Relaxed crystal structures

TaAu2 (I4/mmm), relaxed in r2SCAN:
{"group": "I4/mmm", "cell": {"a": 2.887, "c": 37.857}, "sites": [["Ta", "2a", 0, 0, 0], ["Ta", "4e", 0, 0, 0.2207], ["Au", "4e", 0, 0, 0.4468], ["Au", "4e", 0, 0, 0.11], ["Au", "4e", 0, 0, 0.3332]]}

Ta3Au2 (I4/mmm), no spin, relaxed in r2SCAN:
{"group": "I4/mmm", "cell": {"a": 3.38, "c": 15.369}, "sites": [["Ta", "2a", 0, 0, 0], ["Ta", "4e", 0, 0, 0.3983], ["Au", "4e", 0, 0, 0.1992]]}

TaAu2 (P4/nmm), no spin, relaxed in r2SCAN:
{"group": "P4/nmm", "origin": 2, "cell": {"a": 2.869, "c": 12.819}, "sites": [["Ta", "2c", 0.25, 0.25, 0.0867], ["Au", "2c", 0.25, 0.25, 0.4161], ["Au", "2c", 0.25, 0.25, 0.7529]]}

TaAu2 (I4/mmm), relaxed in r2SCAN:
{"group": "I4/mmm", "cell": {"a": 2.878, "c": 63.572}, "sites": [["Ta", "2a", 0, 0, 0], ["Ta", "4e", 0, 0, 0.132], ["Ta", "4e", 0, 0, 0.3331], ["Au", "4e", 0, 0, 0.4683], ["Au", "4e", 0, 0, 0.0657], ["Au", "4e", 0, 0, 0.4002], ["Au", "4e", 0, 0, 0.1991], ["Au", "4e", 0, 0, 0.2669]]}

TaAu2 (I4/mmm), relaxed in r2SCAN:
{"group": "I4/mmm", "cell": {"a": 2.872, "c": 89.472}, "sites": [["Ta", "2a", 0, 0, 0], ["Ta", "4e", 0, 0, 0.0941], ["Ta", "4e", 0, 0, 0.381], ["Ta", "4e", 0, 0, 0.2376], ["Au", "4e", 0, 0, 0.4774], ["Au", "4e", 0, 0, 0.0468], ["Au", "4e", 0, 0, 0.4289], ["Au", "4e", 0, 0, 0.1419], ["Au", "4e", 0, 0, 0.3338], ["Au", "4e", 0, 0, 0.1904], ["Au", "4e", 0, 0, 0.2854]]}
